Relaxed crystal structures

K3YH6 (P21/c), relaxed in r2SCAN:
{"group": "P2_1/n", "cell": {"a": 6.493, "b": 6.668, "c": 9.23, "beta": 90.44}, "sites": [["Y", "2a", 0, 0, 0], ["K", "2d", 0, 0, 0.5], ["K", "4e", 0.5115, 0.9569, 0.2471], ["H", "4e", 0.1027, 0.0542, 0.2211], ["H", "4e", 0.7282, 0.1774, 0.0463], ["H", "4e", 0.1708, 0.2665, 0.9361]]}

Y(NH2)3 (R-3), relaxed in r2SCAN:
{"group": "R-3", "cell": {"a": 6.38, "c": 16.665}, "sites": [["Y", "6c", 0, 0, 0.3379], ["N", "18f", 0.362, 0.0058, 0.0761], ["H", "18f", 0.2188, 0.0338, 0.0809], ["H", "18f", 0.4205, 0.0169, 0.1337]]}

YAl3S6 (P4/ncc), relaxed in r2SCAN:
{"group": "P4/ncc", "origin": 2, "cell": {"a": 7.192, "c": 17.662}, "sites": [["Y", "4c", 0.25, 0.25, 0.1574], ["Al", "4b", 0.75, 0.25, 0], ["Al", "8e", 0.75, 0.25, 0.1662], ["S", "8f", 0.9192, 0.0808, 0.25], ["S", "16g", 0.5642, 0.1021, 0.0848]]}

YAl3S6 (P-31c), relaxed in r2SCAN:
{"group": "P-31c", "cell": {"a": 11.421, "c": 5.87}, "sites": [["Y", "2c", "1/3", "2/3", 0.25], ["Al", "6h", 0.5069, 0.4931, 0.25], ["S", "12i", 0.5424, 0.6669, 0.4853]]}

YCu3I6 (P-31c), relaxed in r2SCAN:
{"group": "P-31c", "cell": {"a": 11.951, "c": 6.73}, "sites": [["Y", "2c", "1/3", "2/3", 0.25], ["Cu", "6h", 0.4964, 0.5036, 0.25], ["I", "12i", 0.5576, 0.6904, 0.5001]]}

Lu3YO6 (R3), relaxed in r2SCAN:
{"group": "R3", "cell": {"a": 5.669, "c": 14.897}, "sites": [["Y", "3a", 0, 0, 0.355], ["Lu", "3a", 0, 0, 0.1389], ["Lu", "3a", 0, 0, 0.6377], ["Lu", "3a", 0, 0, 0.8524], ["O", "9b", 0.2956, -0.0025, 0.2442], ["O", "9b", 0.7039, -0.0097, 0.745]]}

Lu3YO6 (R-3), relaxed in PBE0:
{"group": "R-3", "cell": {"a": 9.43, "c": 11.136}, "sites": [["Y", "3a", 0, 0, 0], ["Y", "3b", 0, 0, 0.5], ["Lu", "18f", 0.0387, 0.2652, 0.2098], ["O", "18f", 0.0246, 0.22, 0.402], ["O", "18f", 0.1882, 0.1603, 0.1321]]}

La3YO6 (Ibca), relaxed in PBE0:
{"group": "Ibca", "cell": {"a": 11.143, "b": 11.15, "c": 11.189}, "sites": [["La", "8b", 0.25, 0.25, 0.25], ["Y", "8c", -0.0312, 0, 0.25], ["La", "8d", 0.25, -0.0263, 0], ["La", "8e", 0, 0.25, -0.0294], ["O", "16f", 0.3939, 0.1419, 0.3754], ["O", "16f", 0.3839, 0.3952, 0.1527], ["O", "16f", 0.1473, 0.3792, 0.3862]]}

Cs3YI6 (P21/c), relaxed in PBE0:
{"group": "P2_1/n", "cell": {"a": 8.951, "b": 9.493, "c": 12.948, "beta": 88.61}, "sites": [["Y", "2a", 0, 0, 0], ["Cs", "2d", 0, 0, 0.5], ["Cs", "4e", 0.5298, 0.9183, 0.2561], ["I", "4e", 0.1147, 0.0335, 0.2173], ["I", "4e", 0.7249, 0.1708, 0.0593], ["I", "4e", 0.1608, 0.2711, 0.9373]]}

YAl3Se6 (P-31c), relaxed in r2SCAN:
{"group": "P-31c", "cell": {"a": 11.726, "c": 6.128}, "sites": [["Y", "2c", "1/3", "2/3", 0.25], ["Al", "6h", 0.5068, 0.4932, 0.25], ["Se", "12i", 0.5511, 0.6766, 0.4862]]}
